Relaxed structures from a DFT study of interstitial H in HfZrO4 (Pc)

They can include metastable forms and reference structures, such as a clean host or a free molecule. Learned potentials proposed many of the starting structures, and made any amorphous part.

The perfect supercell (24 Hf, 96 O and 24 Zr atoms), relaxed in HISS:
144
Lattice="-5.2731 -10.1022 5.0861 -5.25 5.0511 -10.1482 5.2808 -5.0511 -10.1641" pbc="T T T"
Zr -0.133 -1.186 -17.755
O -1.394 -4.874 -16.489
O -1.394 0.177 -16.489
O -0.708 -2.2 -15.959
Hf -2.437 -6.229 -15.216
Hf 0.196 -3.873 -15.22
Hf -2.437 -1.178 -15.216
O -3.812 -5.225 -13.955
O -1.179 -4.878 -13.959
O -3.812 -0.174 -13.955
O -1.179 0.173 -13.959
O -4.539 -7.916 -13.421
O -1.906 -7.237 -13.424
O -4.539 -2.865 -13.421
O 0.727 -2.865 -13.429
O -1.906 -2.186 -13.424
Zr -2.774 -8.916 -12.673
Zr -5.406 -6.237 -12.669
Zr -0.141 -6.237 -12.677
Zr -2.774 -3.865 -12.673
Zr 2.492 -3.865 -12.681
Zr -0.141 -1.186 -12.677
Zr -2.774 1.186 -12.673
O -4.035 -10.279 -11.407
O -1.402 -9.925 -11.411
O -4.035 -5.228 -11.407
O 1.231 -5.228 -11.415
O -1.402 -4.874 -11.411
O 3.864 -4.874 -11.419
O -4.035 -0.177 -11.407
O -1.402 0.177 -11.411
O -3.349 -7.902 -10.877
O -5.981 -7.251 -10.873
O -0.716 -7.251 -10.881
O -3.349 -2.851 -10.877
O 1.917 -2.851 -10.885
O -5.981 -2.2 -10.873
O -0.716 -2.2 -10.881
O -3.349 2.2 -10.877
Hf -2.444 -11.28 -10.137
Hf -5.077 -8.924 -10.134
Hf 0.188 -8.924 -10.141
Hf -2.444 -6.229 -10.137
Hf 2.821 -6.229 -10.145
Hf -5.077 -3.873 -10.134
Hf 0.188 -3.873 -10.141
Hf -2.444 -1.178 -10.137
Hf -5.077 1.178 -10.134
O -3.82 -10.276 -8.877
O -1.187 -9.929 -8.881
O -3.82 -5.225 -8.877
O 1.446 -5.225 -8.885
O -6.452 -4.878 -8.873
O -1.187 -4.878 -8.881
O 4.079 -4.878 -8.889
O -3.82 -0.174 -8.877
O -6.452 0.173 -8.873
O -1.187 0.173 -8.881
O 0.719 -7.916 -8.351
O 3.352 -7.237 -8.354
O 0.719 -2.865 -8.351
O -1.914 -12.288 -8.346
O -4.546 -7.916 -8.343
O -7.179 -7.237 -8.338
O -1.914 -7.237 -8.346
O -4.546 -2.865 -8.343
O -7.179 -2.186 -8.338
O -1.914 -2.186 -8.346
O -4.546 2.186 -8.343
Zr -0.149 -11.289 -7.599
Zr -2.782 -8.916 -7.595
Zr 2.484 -8.916 -7.603
Zr -5.414 -6.237 -7.591
Zr -0.149 -6.237 -7.599
Zr -8.047 -3.865 -7.587
Zr -2.782 -3.865 -7.595
Zr 2.484 -3.865 -7.603
Zr -5.414 -1.186 -7.591
Zr -0.149 -1.186 -7.599
Zr -2.782 1.186 -7.595
O -4.042 -10.279 -6.329
O 1.223 -10.279 -6.337
O -1.409 -9.925 -6.333
O -9.308 -5.228 -6.321
O -4.042 -5.228 -6.329
O 1.223 -5.228 -6.337
O -6.675 -4.874 -6.325
O -1.409 -4.874 -6.333
O -4.042 -0.177 -6.329
O -1.409 0.177 -6.333
O -0.723 -12.302 -5.803
O -3.356 -7.902 -5.799
O 1.909 -7.902 -5.807
O -5.989 -7.251 -5.795
O -0.723 -7.251 -5.803
O -8.622 -2.851 -5.791
O -3.356 -2.851 -5.799
O 1.909 -2.851 -5.807
O -5.989 -2.2 -5.795
O -0.723 -2.2 -5.803
O -3.356 2.2 -5.799
Hf 0.18 -13.976 -5.063
Hf -2.452 -11.28 -5.059
Hf -5.085 -8.924 -5.055
Hf 0.18 -8.924 -5.063
Hf -7.717 -6.229 -5.051
Hf -2.452 -6.229 -5.059
Hf -5.085 -3.873 -5.055
Hf 0.18 -3.873 -5.063
Hf -2.452 -1.178 -5.059
O -3.827 -10.276 -3.799
O -1.195 -9.929 -3.803
O -9.093 -5.225 -3.791
O -3.827 -5.225 -3.799
O -6.46 -4.878 -3.795
O -1.195 -4.878 -3.803
O -3.827 -0.174 -3.799
O -1.195 0.173 -3.803
O -1.921 -12.288 -3.268
O -4.554 -7.916 -3.265
O -7.187 -7.237 -3.26
O -1.921 -7.237 -3.268
O -4.554 -2.865 -3.265
O 0.711 -2.865 -3.273
O -1.921 -2.186 -3.268
Zr -2.789 -8.916 -2.517
Zr -5.422 -6.237 -2.513
Zr -0.156 -6.237 -2.521
Zr -2.789 -3.865 -2.517
Zr -0.156 -1.186 -2.521
O -4.05 -10.279 -1.251
O -1.417 -9.925 -1.254
O -4.05 -5.228 -1.251
O -1.417 -4.874 -1.254
O -3.364 -7.902 -0.721
O -5.996 -7.251 -0.717
O -3.364 -2.851 -0.721
O -0.731 -2.2 -0.725
Hf -2.46 -11.28 0.019
Hf -5.093 -8.924 0.023
Hf -2.46 -6.229 0.019
O -3.835 -10.276 1.279
O -3.835 -5.225 1.279
O -4.562 -7.916 1.813

The perfect supercell (24 Hf, 96 O and 24 Zr atoms), relaxed in r2SCAN:
144
Lattice="-5.2731 -10.1022 5.0861 -5.25 5.0511 -10.1482 5.2808 -5.0511 -10.1641" pbc="T T T"
Zr -0.129 -1.183 -17.77
O -1.384 -4.862 -16.489
O -1.384 0.189 -16.489
O -0.696 -2.19 -15.939
Hf -2.435 -6.225 -15.229
Hf 0.197 -3.877 -15.233
Hf -2.435 -1.174 -15.229
O -3.819 -5.241 -13.961
O -1.186 -4.861 -13.965
O -3.819 -0.19 -13.961
O -1.186 0.19 -13.965
O -4.559 -7.937 -13.406
O -1.926 -7.216 -13.409
O -4.559 -2.886 -13.406
O 0.707 -2.886 -13.414
O -1.926 -2.165 -13.409
Zr -2.77 -8.92 -12.688
Zr -5.402 -6.234 -12.684
Zr -0.137 -6.234 -12.692
Zr -2.77 -3.868 -12.688
Zr 2.495 -3.868 -12.696
Zr -0.137 -1.183 -12.692
Zr -2.77 1.183 -12.688
O -4.025 -10.291 -11.407
O -1.392 -9.913 -11.411
O -4.025 -5.24 -11.407
O 1.241 -5.24 -11.415
O -1.392 -4.862 -11.411
O 3.874 -4.862 -11.419
O -4.025 -0.189 -11.407
O -1.392 0.189 -11.411
O -3.337 -7.912 -10.857
O -5.969 -7.241 -10.853
O -0.704 -7.241 -10.861
O -3.337 -2.861 -10.857
O 1.929 -2.861 -10.865
O -5.969 -2.19 -10.853
O -0.704 -2.19 -10.861
O -3.337 2.19 -10.857
Hf -2.443 -11.276 -10.151
Hf 0.189 -8.928 -10.155
Hf -2.443 -6.225 -10.151
Hf 2.823 -6.225 -10.159
Hf 0.189 -3.877 -10.155
Hf -2.443 -1.174 -10.151
Hf -5.076 -8.928 -10.147
Hf -5.076 -3.877 -10.147
Hf -5.076 1.174 -10.147
O -3.827 -10.292 -8.883
O -1.194 -9.913 -8.887
O -3.827 -5.241 -8.883
O 1.439 -5.241 -8.891
O -6.46 -4.861 -8.879
O -1.194 -4.861 -8.887
O 4.071 -4.861 -8.895
O -3.827 -0.19 -8.883
O -6.46 0.19 -8.879
O -1.194 0.19 -8.887
O -1.934 -12.267 -8.331
O -4.566 -7.937 -8.328
O 0.699 -7.937 -8.336
O -7.199 -7.216 -8.323
O -1.934 -7.216 -8.331
O 3.332 -7.216 -8.339
O -4.566 -2.886 -8.328
O 0.699 -2.886 -8.336
O -7.199 -2.165 -8.323
O -1.934 -2.165 -8.331
O -4.566 2.165 -8.328
Zr -0.145 -11.285 -7.614
Zr -2.778 -8.92 -7.609
Zr 2.488 -8.92 -7.617
Zr -5.41 -6.234 -7.606
Zr -0.145 -6.234 -7.614
Zr -8.043 -3.868 -7.602
Zr -2.778 -3.868 -7.609
Zr 2.488 -3.868 -7.617
Zr -5.41 -1.183 -7.606
Zr -0.145 -1.183 -7.614
Zr -2.778 1.183 -7.609
O -4.032 -10.291 -6.329
O 1.233 -10.291 -6.337
O -1.4 -9.913 -6.333
O -9.298 -5.24 -6.321
O -4.032 -5.24 -6.329
O 1.233 -5.24 -6.337
O -6.665 -4.862 -6.325
O -1.4 -4.862 -6.333
O -4.032 -0.189 -6.329
O -1.4 0.189 -6.333
O -0.711 -12.292 -5.783
O -3.344 -7.912 -5.779
O 1.921 -7.912 -5.787
O -5.977 -7.241 -5.775
O -0.711 -7.241 -5.783
O -8.61 -2.861 -5.771
O -3.344 -2.861 -5.779
O 1.921 -2.861 -5.787
O -5.977 -2.19 -5.775
O -0.711 -2.19 -5.783
O -3.344 2.19 -5.779
Hf 0.182 -13.979 -5.077
Hf -2.45 -11.276 -5.073
Hf -5.084 -8.928 -5.069
Hf 0.182 -8.928 -5.077
Hf -7.716 -6.225 -5.065
Hf -2.45 -6.225 -5.073
Hf -5.084 -3.877 -5.069
Hf 0.182 -3.877 -5.077
Hf -2.45 -1.174 -5.073
O -3.834 -10.292 -3.805
O -1.202 -9.913 -3.809
O -9.1 -5.241 -3.797
O -3.834 -5.241 -3.805
O -6.467 -4.861 -3.801
O -1.202 -4.861 -3.809
O -3.834 -0.19 -3.805
O -1.202 0.19 -3.809
O -1.941 -12.267 -3.253
O -4.574 -7.937 -3.25
O -1.941 -7.216 -3.253
O -4.574 -2.886 -3.25
O 0.691 -2.886 -3.258
O -1.941 -2.165 -3.253
O -7.207 -7.216 -3.245
Zr -2.786 -8.92 -2.531
Zr -5.418 -6.234 -2.528
Zr -0.152 -6.234 -2.536
Zr -2.786 -3.868 -2.531
Zr -0.152 -1.183 -2.535
O -4.04 -10.291 -1.251
O -1.407 -9.913 -1.255
O -4.04 -5.24 -1.251
O -1.407 -4.862 -1.255
O -3.352 -7.912 -0.701
O -5.984 -7.241 -0.697
O -3.352 -2.861 -0.701
O -0.719 -2.19 -0.705
Hf -2.458 -11.276 0.005
Hf -5.091 -8.928 0.009
Hf -2.458 -6.225 0.005
O -3.842 -10.292 1.273
O -3.842 -5.241 1.273
O -4.582 -7.937 1.828

A periodic cell (1 H, 24 Hf, 96 O and 24 Zr atoms, net moment 1 μB), relaxed in HSE06:
145
Lattice="-5.2731 -10.1022 5.0861 -5.25 5.0511 -10.1482 5.2808 -5.0511 -10.1641" pbc="T T T"
Zr -0.133 -1.189 -17.766
O -1.375 -4.865 -16.495
O -1.401 0.179 -16.488
O -0.7 -2.192 -15.953
Hf -2.404 -6.248 -15.23
Hf 0.199 -3.878 -15.23
Hf -2.428 -1.189 -15.219
O -3.805 -5.28 -13.952
O -1.183 -4.873 -13.964
O -3.783 -0.129 -13.965
O -1.166 0.175 -13.962
O -4.554 -7.936 -13.402
O -1.905 -7.239 -13.417
O -4.529 -2.918 -13.433
O 0.723 -2.862 -13.426
O -1.907 -2.169 -13.412
Zr -2.778 -8.92 -12.683
Zr -0.144 -6.223 -12.679
Zr 2.494 -3.866 -12.697
Zr -2.786 -3.849 -12.679
Zr -0.129 -1.174 -12.687
Zr -2.765 1.194 -12.671
Zr -5.412 -6.261 -12.645
O -4.035 -10.285 -11.406
O -1.406 -9.914 -11.407
O -4.04 -5.232 -11.4
O 1.238 -5.219 -11.423
O -1.403 -4.865 -11.416
O 3.871 -4.848 -11.417
O -4.004 -0.173 -11.418
O -1.377 0.198 -11.414
O -3.344 -7.901 -10.873
O -5.986 -7.258 -10.861
O -0.706 -7.23 -10.858
O -3.337 -2.856 -10.869
O 1.927 -2.842 -10.887
O -6.004 -2.222 -10.882
O -0.707 -2.178 -10.883
O -3.341 2.203 -10.869
Hf 2.837 -6.221 -10.16
Hf 0.191 -3.85 -10.171
Hf -2.448 -1.162 -10.159
Hf -5.073 1.167 -10.158
Hf -2.448 -11.277 -10.145
Hf -5.075 -8.932 -10.138
Hf 0.191 -8.922 -10.143
Hf -2.454 -6.217 -10.149
Hf -5.084 -3.857 -10.142
O -3.816 -10.274 -8.877
O -1.191 -9.918 -8.879
O -3.813 -5.229 -8.863
O 1.436 -5.226 -8.9
O -6.453 -4.869 -8.873
O 4.074 -4.874 -8.889
O -1.193 -4.844 -8.904
O -3.822 -0.176 -8.883
O -6.451 0.181 -8.876
O -1.184 0.181 -8.888
O 0.708 -2.87 -8.356
O -1.92 -12.273 -8.336
O -4.543 -7.916 -8.34
O 0.715 -7.92 -8.334
O -7.18 -7.224 -8.333
O -1.901 -7.219 -8.329
O 3.34 -7.226 -8.345
O -4.551 -2.868 -8.334
O -7.185 -2.176 -8.33
O -1.928 -2.174 -8.342
O -4.558 2.177 -8.336
Zr -0.128 -6.192 -7.701
Zr -0.147 -11.292 -7.624
Zr -2.776 -8.907 -7.606
Zr 2.494 -8.915 -7.613
Zr -5.412 -6.229 -7.6
Zr -8.043 -3.865 -7.596
Zr -2.781 -3.856 -7.592
Zr 2.481 -3.864 -7.605
Zr -5.408 -1.174 -7.61
Zr -0.154 -1.187 -7.606
Zr -2.783 1.186 -7.605
O -4.017 -10.268 -6.33
O 1.269 -10.341 -6.344
O -1.372 -9.894 -6.323
O 1.208 -5.269 -6.345
O -9.306 -5.231 -6.323
O -4.058 -5.214 -6.318
O -6.676 -4.866 -6.325
O -1.406 -4.931 -6.341
O -4.035 -0.186 -6.333
O -1.408 0.182 -6.335
O -0.704 -12.279 -5.792
O -3.32 -7.878 -5.804
O 1.924 -7.944 -5.781
O -0.646 -7.28 -5.781
O -5.974 -7.238 -5.787
O -8.601 -2.877 -5.768
O -3.346 -2.864 -5.779
O 1.902 -2.862 -5.814
O -5.973 -2.191 -5.799
O -0.731 -2.211 -5.804
O -3.349 2.195 -5.795
Hf 0.182 -13.976 -5.071
Hf -2.445 -11.273 -5.064
Hf -5.073 -8.917 -5.059
H -0.172 -6.692 -5.114
Hf -7.72 -6.223 -5.059
Hf -5.102 -3.867 -5.055
Hf 0.17 -3.894 -5.059
Hf -2.451 -1.176 -5.06
Hf 0.248 -9.08 -5.037
Hf -2.521 -6.176 -5.016
O -3.818 -10.269 -3.8
O -1.184 -9.951 -3.787
O -9.101 -5.235 -3.792
O -3.879 -5.223 -3.787
O -6.478 -4.868 -3.791
O -1.308 -4.708 -3.777
O -3.836 -0.165 -3.807
O -1.197 0.198 -3.808
O -1.934 -12.296 -3.265
O -4.568 -7.914 -3.262
O -7.199 -7.229 -3.251
O -1.968 -7.214 -3.281
O -4.569 -2.855 -3.259
O 0.702 -2.85 -3.272
O -1.957 -2.113 -3.221
Zr -0.176 -6.202 -2.599
Zr -2.784 -8.904 -2.513
Zr -5.434 -6.233 -2.512
Zr -2.8 -3.838 -2.509
Zr -0.159 -1.178 -2.53
O -4.058 -10.285 -1.252
O -1.431 -9.936 -1.25
O -4.051 -5.223 -1.249
O -1.411 -4.856 -1.246
O -3.373 -7.901 -0.72
O -5.995 -7.239 -0.704
O -3.362 -2.843 -0.691
O -0.721 -2.185 -0.714
Hf -2.473 -11.283 0.016
Hf -5.094 -8.925 0.01
Hf -2.445 -6.227 0.001
O -3.837 -10.271 1.275
O -3.837 -5.223 1.278
O -4.566 -7.92 1.821
